Relaxed structures from a DFT study of one Kr atom in fluorosilicate glass (SiOF) with 7% F (modelled as Si36F8O68)

They can include metastable forms, forms that only their symmetry keeps from distorting, and reference structures, such as a clean host or a free molecule. Many lattices were held, and may come from another functional. Learned potentials proposed many of the starting structures, and made any amorphous part.

A cell of the film with one added Kr (8 F, 1 Kr, 68 O and 36 Si atoms), relaxed in r2SCAN+rVV10:
113
Lattice="11.8931 -0.1358 -0.2051 -0.1372 11.8298 0.1637 -0.206 0.1629 12.0272" pbc="T T T"
F 10.092 0.42 0.012
O 5.937 3.317 0.079
O 11.179 3.72 0.08
F 3.353 0.007 0.628
Si 0.715 3.178 0.611
O 0.517 1.586 0.796
O 7.106 8.062 0.903
O 6.19 5.616 1.334
O 2.283 7.032 1.318
Si 5.635 4.099 1.457
O 4.043 4.084 1.79
O 1.357 3.854 1.914
Si 6.542 7.039 2.007
Si 3.381 11.47 2.313
O 4.257 10.118 2.427
O 6.447 3.356 2.638
O 5.171 7.641 2.601
F 9.792 1.916 2.729
Si 2.721 4.101 2.742
Kr 9.979 4.841 2.713
O 4.235 0.89 2.887
Si 2.028 6.975 2.909
O 1.934 11.198 2.939
O 11.667 0.299 3.132
O 7.63 6.883 3.19
O 0.45 7.156 3.214
Si 4.331 8.785 3.346
O 2.577 5.549 3.452
O -0.143 9.687 3.539
O 2.854 8.184 3.625
O 2.803 2.916 3.841
Si 10.521 1.124 3.883
Si 11.553 8.076 3.949
Si 0.629 11.055 3.858
O 9.979 7.76 4.049
Si 3.882 1.766 4.215
Si 6.585 3.03 4.201
O 7.668 1.878 4.446
Si 8.453 7.453 4.46
O 9.481 0.111 4.621
O 5.057 9.159 4.744
O 5.182 2.51 4.789
O 11.155 2.143 4.949
O 6.755 11.189 4.861
O 7.039 4.347 5.002
O 7.718 8.795 4.966
Si 7.983 0.469 5.136
O 3.344 0.764 5.339
Si 6.445 9.686 5.359
O 1.019 11.157 5.432
O 0.399 8.168 5.581
O 8.428 6.409 5.698
F 9.525 4.079 5.803
Si 8.167 4.86 6.025
Si 2.069 0.293 6.204
Si 0.03 2.605 6.533
O 0.573 4.133 6.491
O 7.916 0.602 6.739
O 1.286 1.607 6.684
F 6.275 9.668 6.933
Si 0.26 8.101 7.173
O 10.753 8.692 7.361
O 7.748 4.525 7.535
O 2.708 5.442 7.461
O 10.974 2.254 7.609
Si 1.101 5.163 7.609
O 0.273 6.544 7.581
O 2.467 11.305 7.632
F 11.255 11.182 7.764
O 1.485 8.848 7.915
O 5.221 4.763 8.135
O 8.848 10.393 8.202
Si 10.386 9.942 8.3
Si 8.079 11.826 8.359
Si 3.882 5.535 8.584
Si 2.291 10.068 8.628
F 9.322 6.864 8.71
Si 6.703 4.593 8.757
O 4.28 7.063 8.873
O 9.135 1.033 9.011
Si 10.412 2.013 9.084
O 0.875 4.491 9.073
O 3.753 9.569 9.072
O 6.726 11.648 9.213
O 6.763 3.263 9.673
O 9.956 3.432 9.718
O 7.124 5.868 9.679
O 10.829 9.667 9.823
Si 4.225 8.285 9.922
O 1.472 10.509 9.95
O 3.317 4.872 9.962
Si 8.514 6.619 10.048
O 11.459 1.284 10.1
Si 1.761 4.762 10.402
O 5.66 8.52 10.583
O 8.226 8.054 10.707
Si 6.416 11.646 10.801
Si 0.282 10.011 10.915
O 9.415 5.681 11.003
F 4.866 11.394 10.975
O 1.27 6.151 11.074
O 3.171 7.976 11.109
Si 6.937 2.834 11.236
Si 9.68 4.09 11.174
O 6.901 1.224 11.33
O 1.552 3.55 11.421
Si 6.991 8.81 11.434
O 7.214 10.414 11.495
Si 11.408 0.653 11.598
O 0.663 8.634 11.654
O 8.354 3.397 11.799
Si 1.797 7.495 11.795
O -0.005 11.139 12.03

A cell of the film with one added Kr (8 F, 1 Kr, 68 O and 36 Si atoms), relaxed in r2SCAN+rVV10:
113
Lattice="11.8931 -0.1358 -0.2051 -0.1372 11.8298 0.1637 -0.206 0.1629 12.0272" pbc="T T T"
F 10.116 0.431 -0.018
O 5.898 3.26 0.032
O 11.112 3.732 0.17
Si 0.672 3.214 0.637
F 3.168 11.764 0.731
O 0.526 1.612 0.776
O 7.173 7.971 0.833
O 6.124 5.572 1.27
O 2.332 6.992 1.303
Si 5.594 4.046 1.409
O 4.006 4.012 1.752
O 1.317 3.873 1.943
Si 6.584 6.964 1.942
Si 3.334 11.411 2.257
O 4.243 10.08 2.377
O 6.417 3.318 2.593
O 5.279 7.649 2.594
Si 2.708 4.068 2.735
O 4.173 0.845 2.822
F 9.867 2.111 2.786
Si 2.08 6.94 2.896
O 1.888 11.125 2.884
O 11.615 0.286 3.024
O 7.716 6.704 3.073
O 0.505 7.124 3.207
Si 4.38 8.765 3.314
O 11.684 9.516 3.292
O 2.631 5.518 3.448
O 2.918 8.137 3.607
Si 10.557 1.167 3.848
O 2.768 2.871 3.821
Si 0.561 11.033 3.784
Si 11.568 8.033 3.92
O 10.021 7.6 4.001
Si 3.839 1.707 4.163
Si 6.541 2.987 4.157
O 7.64 1.857 4.423
Si 8.475 7.341 4.357
O 9.505 0.158 4.57
O 5.147 2.436 4.734
O 5.081 9.174 4.713
O 7.732 8.717 4.752
O 6.825 11.142 4.831
O 11.261 2.09 4.95
O 6.958 4.312 4.966
Si 8.007 0.461 5.111
O 3.301 0.699 5.279
Si 6.516 9.625 5.275
O 0.926 11.176 5.36
O 8.378 6.36 5.645
O 0.399 8.205 5.563
F 9.463 4.022 5.669
Si 8.118 4.806 5.963
Si 2.035 0.225 6.154
O 0.655 4.071 6.486
Si 0.085 2.557 6.553
O 7.944 0.573 6.717
O 1.308 1.526 6.751
F 6.438 9.532 6.854
Si 0.252 8.061 7.151
O 10.758 8.661 7.37
O 7.73 4.46 7.48
O 2.72 5.456 7.47
O 0.242 6.488 7.483
O 2.457 11.154 7.509
O 10.981 2.273 7.604
Si 1.12 5.143 7.588
F 11.286 11.15 7.76
O 1.484 8.74 7.95
O 5.205 4.71 8.152
O 8.881 10.383 8.213
Si 10.414 9.918 8.308
Si 8.101 11.812 8.347
Si 3.891 5.532 8.596
Si 2.297 9.996 8.591
Si 6.706 4.542 8.725
F 9.376 6.749 8.671
O 4.341 7.049 8.858
O 9.145 1.035 8.994
O 3.768 9.541 9.048
Si 10.423 2.015 9.079
O 0.87 4.511 9.065
O 6.748 11.618 9.203
Kr 3.551 1.747 9.372
O 6.787 3.217 9.647
O 7.141 5.828 9.624
O 9.972 3.415 9.757
O 10.868 9.646 9.831
Si 4.265 8.271 9.905
O 1.495 10.505 9.902
O 3.293 4.932 9.989
Si 8.534 6.57 9.998
O 11.487 1.28 10.071
Si 1.729 4.815 10.401
O 8.262 8.029 10.607
O 5.701 8.524 10.552
Si 6.464 11.588 10.797
Si 0.327 10.026 10.906
O 9.387 5.657 11.014
O 1.232 6.217 11.04
F 4.932 11.268 11.024
O 3.218 7.956 11.099
Si 6.923 2.79 11.213
Si 9.65 4.071 11.207
O 6.907 1.18 11.318
O 1.488 3.628 11.439
Si 7.051 8.771 11.385
O 7.304 10.372 11.473
Si 11.435 0.669 11.576
O 0.739 8.689 11.696
O 8.318 3.371 11.806
Si 1.835 7.512 11.792
O 0.038 11.166 12.007

A cell of the film with one added Kr (8 F, 1 Kr, 68 O and 36 Si atoms), relaxed in r2SCAN+rVV10:
113
Lattice="11.8931 -0.1358 -0.2051 -0.1372 11.8298 0.1637 -0.206 0.1629 12.0272" pbc="T T T"
O 5.874 3.34 0.013
F 10.051 0.357 0.071
O 11.043 3.865 0.295
F 3.448 0.178 0.677
Si 0.58 3.278 0.73
O 7.234 8.006 0.775
O 0.375 1.685 0.907
O 6.039 5.667 1.247
O 2.264 7.13 1.281
Si 5.585 4.117 1.401
O 4.006 4.037 1.787
Si 6.588 7.041 1.894
O 1.31 3.912 2.004
Si 3.406 11.596 2.358
O 6.481 3.415 2.549
O 5.337 7.825 2.546
O 4.29 10.249 2.465
Si 2.709 4.147 2.767
F 9.792 2.107 2.905
Si 2.074 7.056 2.876
O 1.922 11.308 2.896
O 4.24 0.995 2.983
O 7.722 6.695 3.001
O 11.646 0.378 3.192
O 0.513 7.232 3.237
Si 4.411 8.882 3.324
O 2.631 5.631 3.401
O 2.942 8.244 3.562
O -0.128 9.766 3.569
O 2.786 3.013 3.92
O 10.005 7.702 3.916
Si 11.556 8.132 3.934
Si 0.648 11.146 3.862
Si 10.514 1.192 3.975
O 7.363 1.469 4.139
Si 6.671 2.913 4.061
Si 3.918 1.914 4.291
Si 8.488 7.313 4.288
O 9.476 0.15 4.671
O 7.682 8.63 4.735
O 5.219 2.746 4.755
O 5.06 9.209 4.766
O 7.59 3.949 4.859
O 11.129 2.166 5.085
Si 7.962 0.42 5.192
Kr 5.055 6.054 5.409
O 6.877 10.966 5.36
O 1.128 11.262 5.407
O 3.44 0.931 5.459
O 8.452 6.296 5.545
Si 6.496 9.424 5.456
O 0.297 8.254 5.614
Si 8.305 4.771 6.025
Si 2.134 0.383 6.235
F 9.776 4.238 6.234
O 0.593 4.178 6.529
Si 0.054 2.654 6.627
O 7.978 0.947 6.729
O 1.315 1.663 6.742
F 6.375 8.97 6.966
Si 0.188 8.17 7.206
O 7.55 4.526 7.412
O 10.693 8.763 7.447
O 2.651 5.495 7.554
O 0.221 6.61 7.594
O 2.501 11.349 7.642
O 11.046 2.318 7.737
Si 1.044 5.229 7.656
F 11.342 11.248 7.684
O 1.425 8.921 7.924
O 8.885 10.642 8.096
Si 8.234 0.231 8.162
O 5.091 4.653 8.278
Si 10.39 10.104 8.283
Si 2.281 10.112 8.626
Si 6.635 4.564 8.731
Si 3.809 5.527 8.693
F 9.356 6.691 8.672
O 4.299 7.035 8.918
O 3.739 9.559 9.018
O 9.106 1.216 9.08
O 0.775 4.562 9.113
O 6.733 11.77 9.137
Si 10.427 2.135 9.19
O 6.815 3.246 9.649
O 7.082 5.86 9.607
O 10.009 3.555 9.846
O 10.8 9.915 9.832
Si 4.183 8.295 9.909
Si 8.468 6.613 9.979
O 1.492 10.574 9.961
O 3.186 4.936 10.078
O 11.423 1.345 10.2
Si 1.615 4.835 10.465
O 8.176 8.115 10.475
O 5.585 8.542 10.624
Si 6.401 11.683 10.723
Si 0.273 10.137 10.921
F 4.849 11.417 10.857
O 3.064 8.021 11.04
O 9.277 5.757 11.086
O 1.116 6.233 11.105
Si 6.905 2.841 11.223
O 6.864 1.23 11.325
Si 9.608 4.182 11.29
Si 6.994 8.827 11.332
O 7.199 10.434 11.388
O 1.355 3.638 11.488
O 0.579 8.725 11.631
Si 11.366 0.704 11.688
O 8.295 3.411 11.841
Si 1.705 7.578 11.772
O 0.059 11.238 12.083

A cell of the film with one added Kr (8 F, 1 Kr, 68 O and 36 Si atoms), relaxed in r2SCAN+rVV10:
113
Lattice="12.0532 0.0236 -0.2607 0.0233 12.0602 -0.1696 -0.2632 -0.1715 11.6149" pbc="T T T"
Si 4.097 11.299 -0.078
O 10.877 2.605 0.116
O 3.176 7.345 0.064
O 8.955 0.844 0.457
O 11.085 8.495 0.468
O 5.588 11.059 0.529
O 7.091 7.149 0.638
O 3.503 2.587 0.907
O 3.141 0.028 1.148
Si 4.667 3.712 1.077
Si 9.875 1.937 1.212
O 3.988 5.143 1.24
Si 3.332 6.587 1.472
Si 2.932 1.434 1.899
O 8.858 3.004 1.868
Si 10.664 8.417 2.021
Si 6.078 11.26 2.046
O 1.841 6.5 2.063
Si 7.851 7.036 2.062
O 1.378 1.632 2.239
O 8.387 5.528 2.236
O 9.101 8.049 2.151
F 7.449 10.507 2.24
O 10.805 1.277 2.339
O 5.516 3.308 2.412
O 4.283 7.348 2.545
O 6.262 0.76 2.568
O 11.542 7.26 2.74
O 10.966 9.871 2.665
Si 8.885 4.194 2.958
O 4.925 10.621 2.962
Si 0.205 1.327 3.303
O 3.824 1.496 3.274
Si 5.391 1.938 3.277
O 6.809 7.341 3.255
Si 0.92 6.587 3.374
O 10.393 4.343 3.49
Si 5.299 7.331 3.808
O 0.441 11.926 3.784
O 0.793 5.079 3.933
Si 11.501 10.727 3.926
O 7.951 3.84 4.232
O 2.709 9.817 4.218
Si 11.76 4.084 4.288
Si 4.302 10.069 4.327
O 0.188 2.527 4.394
O 1.62 7.472 4.529
O 5.024 8.665 4.682
O 10.238 11.369 4.697
O 6 2.166 4.757
O 5.058 6.082 4.824
O 8.547 1.361 4.949
Si 7.513 2.59 5.141
Si 1.692 8.958 5.156
O 0.263 9.7 5.151
F 7.421 10.049 5.54
O 4.556 11.146 5.491
Si 9.57 0.437 5.798
O 11.573 4.448 5.855
F 11.366 7.039 6.064
F 10.689 1.378 6.4
Si 4.8 5.886 6.41
O 3.691 4.704 6.649
F 7.534 2.992 6.667
O 2.2 8.861 6.682
Si 11.895 5.728 6.782
O 8.829 11.79 6.855
Si 7.64 10.711 6.966
O 4.218 7.222 7.09
Si 4.735 11.187 7.088
O 6.167 5.508 7.169
O 1.427 5.901 7.292
O 6.297 11.495 7.399
Si 3.411 8.479 7.679
O 3.758 0.292 7.827
Si 2.538 4.83 7.774
O 4.4 9.759 7.767
O 8.033 9.532 7.994
O 1.744 3.466 8.113
O 8.533 5.547 8.228
O 11.171 5.554 8.192
Kr 0.196 11.047 8.354
Si 6.964 5.321 8.556
F 3.258 5.312 9.108
Si 9.868 5.512 9.129
O 6.695 3.857 9.177
O 2.894 8.135 9.168
Si 3.622 0.986 9.277
O 4.553 2.307 9.298
O 11.734 2.438 9.266
Si 1.247 2.746 9.477
O 2.095 1.392 9.616
Si 8.412 9.74 9.562
O 9.291 1.55 9.657
O 6.554 6.408 9.672
O 9.974 9.407 9.819
O 8.062 11.279 9.868
O 9.859 4.151 9.977
Si 10.39 2.642 10.135
Si 5.879 2.814 10.079
O 9.931 6.77 10.145
F 0.121 8.051 10.165
O 4.084 -0.087 10.372
O 6.782 1.519 10.423
Si 8.182 0.734 10.529
Si 10.712 8.141 10.502
O 7.584 8.736 10.491
F 1.537 3.742 10.68
O 5.068 8.234 10.694
Si 3.462 8.296 10.673
Si 6.517 7.567 10.782
O 3.056 9.76 11.222
O 5.406 3.548 11.437

A cell of the film with one added Kr (8 F, 1 Kr, 68 O and 36 Si atoms), relaxed in r2SCAN+rVV10:
113
Lattice="12.0532 0.0236 -0.2607 0.0233 12.0602 -0.1696 -0.2632 -0.1715 11.6149" pbc="T T T"
O 5.741 3.657 -0.141
Si 4.119 11.322 -0.047
O 10.823 2.639 0.094
O 3.194 7.364 0.078
O 8.938 0.833 0.445
O 11.034 8.523 0.437
O 5.622 11.095 0.534
O 7.072 7.184 0.668
O 3.532 2.622 0.95
Si 4.725 3.719 1.101
O 3.196 0.061 1.198
Si 9.852 1.937 1.196
O 4.084 5.174 1.211
Si 3.379 6.59 1.476
Si 2.965 1.468 1.941
O 8.824 2.978 1.879
Si 10.671 8.414 2.003
O 1.899 6.452 2.085
Si 7.849 7.037 2.079
Si 6.101 11.275 2.059
O 8.355 5.513 2.213
O 9.117 8.025 2.176
O 10.816 1.288 2.301
O 1.406 1.662 2.26
F 7.472 10.523 2.252
O 5.552 3.328 2.454
O 6.277 0.771 2.604
O 4.309 7.365 2.556
O 10.981 9.864 2.65
O 11.586 7.263 2.684
Si 8.881 4.193 2.94
O 4.944 10.617 2.958
Si 0.204 1.339 3.286
O 3.85 1.533 3.321
Si 5.423 1.957 3.319
O 6.827 7.337 3.291
O 10.409 4.361 3.41
Si 0.949 6.589 3.372
Si 5.311 7.341 3.83
O 0.439 11.934 3.757
Si 11.505 10.732 3.906
O 0.796 5.094 3.962
O 2.72 9.833 4.225
O 7.994 3.86 4.254
Si 11.741 4.093 4.264
Si 4.314 10.081 4.327
O 0.162 2.533 4.385
O 1.626 7.495 4.526
O 5.032 8.678 4.699
O 10.233 11.372 4.663
O 6.049 2.181 4.792
O 5.046 6.095 4.843
O 8.606 1.397 4.999
O 0.268 9.724 5.149
Si 7.56 2.618 5.173
Si 1.695 8.979 5.161
F 7.416 10.072 5.498
O 4.568 11.169 5.481
Si 9.606 0.422 5.813
O 11.498 4.445 5.826
F 11.312 7.037 6.006
F 10.762 1.297 6.443
Si 4.761 5.895 6.425
O 3.64 4.722 6.643
F 7.579 3.038 6.695
Si 11.83 5.732 6.741
O 2.188 8.895 6.696
Si 7.643 10.703 6.937
O 8.857 11.755 6.852
O 4.181 7.234 7.101
Si 4.753 11.202 7.077
O 6.109 5.498 7.203
O 1.361 5.902 7.254
O 6.316 11.51 7.378
Si 3.403 8.508 7.69
O 3.783 0.305 7.827
Si 2.478 4.846 7.757
O 4.415 9.773 7.752
O 7.993 9.503 7.953
O 1.705 3.473 8.102
O 8.47 5.6 8.245
O 11.105 5.575 8.151
Si 6.914 5.311 8.584
F 3.174 5.353 9.095
Si 9.822 5.499 9.111
O 6.693 3.828 9.179
O 2.897 8.192 9.19
Si 3.614 0.985 9.279
O 4.529 2.316 9.335
O 11.719 2.427 9.259
Si 1.231 2.729 9.461
Si 8.417 9.682 9.512
O 2.071 1.368 9.566
O 9.297 1.49 9.635
O 6.475 6.358 9.728
O 9.981 9.311 9.7
O 9.795 4.103 9.892
O 8.097 11.216 9.868
Si 10.361 2.617 10.105
Si 5.891 2.776 10.085
O 9.936 6.699 10.188
F 0.128 7.981 10.183
O 4.063 -0.083 10.383
O 6.78 1.455 10.366
Si 8.186 0.681 10.509
Si 10.704 8.092 10.48
O 7.61 8.672 10.452
F 1.543 3.699 10.679
Si 3.471 8.328 10.696
O 5.078 8.277 10.701
Si 6.502 7.558 10.796
Kr -0.007 11.414 11.211
O 3.07 9.781 11.281

A cell of the film with one added Kr (8 F, 1 Kr, 68 O and 36 Si atoms), relaxed in r2SCAN+rVV10:
113
Lattice="12.0532 0.0236 -0.2607 0.0233 12.0602 -0.1696 -0.2632 -0.1715 11.6149" pbc="T T T"
Si 4.091 11.245 -0.074
O 3.169 7.282 0.015
O 10.92 2.6 0.146
O 8.947 0.897 0.48
O 7.181 7.08 0.533
O 11.054 8.525 0.459
O 5.579 10.999 0.535
O 3.476 2.525 0.901
O 3.151 12.026 0.984
Si 4.602 3.688 1.08
Si 9.89 1.967 1.24
O 3.876 5.092 1.28
Si 3.254 6.561 1.446
Si 2.916 1.375 1.901
O 8.902 3.066 1.885
O 1.741 6.54 1.987
Si 7.845 7.05 2.007
Si 10.625 8.451 2.013
Si 6.075 11.245 2.044
O 9.056 8.109 2.124
O 1.366 1.58 2.252
O 8.425 5.575 2.287
F 7.454 10.511 2.254
O 10.793 1.291 2.379
O 5.473 3.293 2.404
O 6.25 0.756 2.523
O 4.177 7.327 2.537
O 11.475 7.277 2.741
O 10.954 9.891 2.677
Si 8.887 4.229 3.005
O 4.925 10.629 2.977
O 6.712 7.369 3.104
Si 0.198 1.331 3.335
O 3.813 1.452 3.271
Si 5.375 1.914 3.259
Si 0.868 6.61 3.333
O 10.361 4.351 3.627
Si 5.245 7.321 3.754
O 0.411 11.939 3.842
O 0.769 5.095 3.874
Si 11.478 10.726 3.958
O 7.888 3.856 4.225
O 2.693 9.833 4.221
Si 11.785 4.109 4.319
Si 4.289 10.065 4.329
O 0.212 2.553 4.401
O 1.602 7.486 4.476
O 5.993 2.126 4.737
O 4.995 8.644 4.654
O 10.203 11.346 4.733
O 5.071 6.064 4.777
O 8.573 1.398 4.918
Si 7.494 2.588 5.125
Si 1.68 8.953 5.148
O 0.251 9.698 5.173
Kr 8.699 7.255 5.543
F 7.373 10.161 5.542
O 4.55 11.127 5.505
Si 9.562 0.463 5.793
O 11.708 4.495 5.889
F 11.623 7.105 6.142
F 10.714 1.374 6.381
Si 4.839 5.856 6.367
O 3.748 4.66 6.635
F 7.502 2.961 6.66
O 2.216 8.822 6.664
O 8.786 11.885 6.865
Si 7.61 10.792 6.98
O 6.222 5.485 7.104
Si -0.027 5.724 7.111
O 4.251 7.187 7.056
Si 4.71 11.168 7.102
O 1.547 5.869 7.436
O 6.254 11.538 7.438
Si 3.434 8.433 7.652
O 3.696 0.24 7.847
Si 2.652 4.755 7.819
O 4.417 9.719 7.757
O 8.032 9.608 7.988
O 1.827 3.403 8.138
O 8.567 5.443 8.241
O 11.203 5.579 8.205
Si 6.978 5.309 8.517
F 3.439 5.187 9.134
Si 9.899 5.527 9.141
O 2.928 8.075 9.142
O 6.621 3.883 9.178
Si 3.596 0.938 9.297
O 4.523 2.264 9.299
O 11.743 2.454 9.274
Si 1.268 2.711 9.496
O 6.593 6.477 9.555
Si 8.412 9.805 9.558
O 2.066 1.328 9.655
O 9.277 1.635 9.691
O 9.977 9.472 9.809
O 8.07 11.344 9.876
Si 5.826 2.827 10.083
O 9.947 4.212 10.06
O 9.906 6.835 10.093
Si 10.42 2.68 10.174
F 0.114 8.095 10.169
O 4.089 -0.124 10.388
O 6.765 1.565 10.452
Si 10.698 8.192 10.487
O 7.572 8.794 10.471
Si 8.175 0.796 10.553
F 1.572 3.718 10.687
Si 6.551 7.575 10.725
Si 3.474 8.246 10.652
O 5.078 8.193 10.712
O 3.055 9.709 11.202
O 5.325 3.568 11.429

A cell of the film with one added Kr (8 F, 1 Kr, 68 O and 36 Si atoms), relaxed in r2SCAN+rVV10:
113
Lattice="12.0532 0.0236 -0.2607 0.0233 12.0602 -0.1696 -0.2632 -0.1715 11.6149" pbc="T T T"
O 3.021 9.762 -0.187
Si 3.535 11.284 -0.169
O 10.966 2.591 0.021
O 3.07 7.156 0.082
O 5.055 11.424 0.337
O 7.367 7.254 0.511
O 9.061 0.865 0.561
O 11.424 8.201 0.682
O 3.559 2.458 0.771
O 2.579 0.064 1.03
Si 4.622 3.661 1.014
Si 10.025 1.985 1.203
F 7.081 10.255 1.172
O 3.832 4.992 1.393
Si 3.289 6.495 1.541
Si 5.917 11.216 1.659
Si 2.903 1.431 1.836
O 9.005 3.067 1.819
Si 8.031 7.079 1.967
O 8.631 5.593 2.071
O 5.6 3.181 2.228
O 9.259 8.118 2.186
Si 10.853 8.41 2.183
O 6.436 0.603 2.31
O 10.99 1.396 2.335
O 1.857 6.52 2.27
O 1.535 2.026 2.426
O 4.375 7.274 2.464
O 11.158 9.931 2.69
O 5.014 10.545 2.811
Si 9.026 4.277 2.876
O 4.005 1.265 3.046
Si 5.563 1.774 3.036
O 6.917 7.22 3.126
O 11.63 7.33 3.103
Si 0.347 1.484 3.37
O 10.52 4.402 3.452
Si 1.027 6.641 3.639
Si 5.416 7.26 3.709
Kr 8.145 10.514 3.696
O 0.716 -0.04 3.791
Si 11.782 10.868 3.865
O 7.995 3.975 4.092
O 0.884 5.149 4.248
Si 4.572 10.057 4.282
Si 11.767 4.143 4.427
O 2.968 9.901 4.393
O 6.223 2.03 4.49
O 5.249 8.623 4.549
O 0.18 2.566 4.578
O 10.646 11.695 4.643
O 1.817 7.572 4.7
O 5.106 6.066 4.776
O 8.855 1.616 4.852
Si 7.631 2.67 4.965
O 0.482 9.86 5.146
Si 1.881 9.082 5.284
O 5.062 11.067 5.443
Si 9.748 0.595 5.731
O 11.36 4.536 5.946
F 11.131 7.136 6.067
F 7.498 9.436 6.176
Si 4.713 5.924 6.344
F 7.474 3.068 6.485
O 3.491 4.841 6.516
O 8.836 11.756 6.482
F 10.695 1.455 6.657
Si 11.674 5.858 6.828
O 2.241 9.047 6.856
O 4.146 7.284 6.984
Si 7.917 10.632 7.129
Si 5.039 11.108 7.064
O 6.007 5.494 7.198
O 1.213 6.078 7.29
Si 2.342 4.974 7.647
O 6.553 11.375 7.583
O 4.01 0.224 7.675
Si 3.495 8.537 7.744
O 4.596 9.717 7.756
O 1.507 3.622 7.901
O 10.939 5.716 8.236
O 8.761 9.905 8.28
O 8.296 5.655 8.454
Si 6.723 5.299 8.629
O 1.943 1.345 8.943
F 3.093 5.352 8.996
Si 3.464 0.825 9.068
O 11.615 2.444 9.108
O 6.502 3.759 9.083
Si 1.128 2.698 9.169
Si 9.696 5.559 9.245
O 3.056 8.148 9.246
O 4.459 2.034 9.469
O 9.205 1.481 9.706
O 6.144 6.311 9.759
Si 8.387 9.814 9.845
O 9.746 4.11 9.939
O 7.278 8.679 10.027
O 3.356 11.682 9.953
Si 10.327 2.612 10.065
Si 5.759 2.761 10.104
F -0.139 8.197 10.101
O 7.827 11.275 10.218
O 9.84 6.743 10.35
F 1.612 3.459 10.478
O 6.761 1.614 10.648
O 9.723 9.398 10.645
Si 8.123 0.753 10.703
Si 6.391 7.56 10.76
Si 10.649 8.083 10.78
Si 3.381 8.218 10.829
O 4.975 8.245 11.085
O 5.255 3.7 11.319

A cell of the film with one added Kr (8 F, 1 Kr, 68 O and 36 Si atoms), relaxed in r2SCAN+rVV10:
113
Lattice="12.0532 0.0236 -0.2607 0.0233 12.0602 -0.1696 -0.2632 -0.1715 11.6149" pbc="T T T"
O 5.809 3.54 -0.124
O 10.956 2.651 -0.02
Si 4.041 11.353 -0.047
O 3.066 7.385 0.21
O 8.794 1.24 0.254
O 11.186 8.396 0.474
O 5.497 11.066 0.632
O 7.276 7.298 0.682
O 3.491 2.742 1.003
O 3.101 0.175 1.115
Si 9.93 2.031 1.081
Si 4.794 3.715 1.109
Kr 9.085 10.723 1.141
O 4.31 5.239 1.17
Si 3.498 6.58 1.542
Si 2.92 1.545 1.944
O 9.103 3.078 1.963
Si 10.867 8.237 2.046
O 10.84 1.141 2.072
Si 7.956 7.061 2.126
O 8.319 5.498 2.225
Si 5.776 11.193 2.208
O 1.372 1.709 2.315
O 9.311 7.913 2.304
O 5.607 3.253 2.447
O 2.166 6.258 2.369
O 4.471 7.468 2.48
O 11.745 7.014 2.614
O 6.193 0.642 2.739
O 11.295 9.628 2.743
F 6.877 10.175 2.7
Si 8.932 4.263 3.026
O 4.421 10.75 2.956
Si 0.121 1.281 3.236
O 3.808 1.57 3.322
O 6.94 7.405 3.332
Si 5.396 1.923 3.358
Si 1.061 6.439 3.515
O 10.374 4.601 3.649
Si 5.404 7.452 3.801
O 0.395 11.903 3.766
Si 11.523 10.663 3.953
O 11.947 2.49 4.061
O 0.867 4.956 4.129
O 7.964 3.848 4.254
Si 11.7 4.052 4.375
Si 4.147 10.108 4.4
O 2.589 9.767 4.517
O 10.13 11.295 4.491
O 5.057 8.794 4.627
O 1.516 7.452 4.691
O 6.024 2.18 4.826
O 5.07 6.209 4.8
O 8.597 1.394 4.933
Si 7.549 2.603 5.173
Si 1.536 8.909 5.396
O 0.164 9.762 5.381
F 7.433 9.875 5.536
O 4.545 11.198 5.512
Si 9.569 0.349 5.689
O 11.558 4.301 5.973
F 11.332 6.901 5.961
F 10.789 1.135 6.317
Si 4.762 6 6.373
O 3.696 4.774 6.569
F 7.596 3.002 6.7
O 8.808 11.717 6.734
Si 11.861 5.659 6.797
O 1.964 8.793 6.944
Si 7.666 10.602 6.921
O 4.096 7.306 7.032
Si 4.735 11.18 7.108
O 6.119 5.7 7.178
O 1.387 5.846 7.322
O 6.317 11.342 7.402
Si 2.567 4.816 7.723
O 3.85 0.35 7.846
Si 3.307 8.484 7.784
O 4.251 9.798 7.787
O 1.86 3.403 8.039
O 8.151 9.494 7.982
O 8.45 5.633 8.245
O 11.1 5.631 8.192
Si 6.876 5.46 8.576
F 3.299 5.31 9.047
O 11.751 2.568 9.119
O 6.522 3.993 9.131
Si 9.795 5.572 9.121
Si 3.595 0.997 9.295
O 2.96 8.08 9.3
O 4.402 2.397 9.362
Si 1.285 2.728 9.395
O 9.356 1.616 9.466
O 2.027 1.311 9.562
Si 8.452 9.792 9.55
O 6.502 6.519 9.733
O 8.174 11.361 9.775
O 9.799 4.19 9.93
O 9.988 9.425 9.9
O 6.757 1.525 9.995
Si 10.418 2.71 10.01
Si 5.825 2.842 9.993
F 0.102 8.014 10.1
O 9.866 6.804 10.161
Si 8.185 0.86 10.301
O 4.09 -0.064 10.394
O 7.479 8.884 10.434
Si 10.727 8.127 10.511
F 1.614 3.702 10.605
Si 3.432 8.311 10.824
Si 6.522 7.668 10.86
O 5.03 8.233 10.966
O 2.996 9.809 11.269
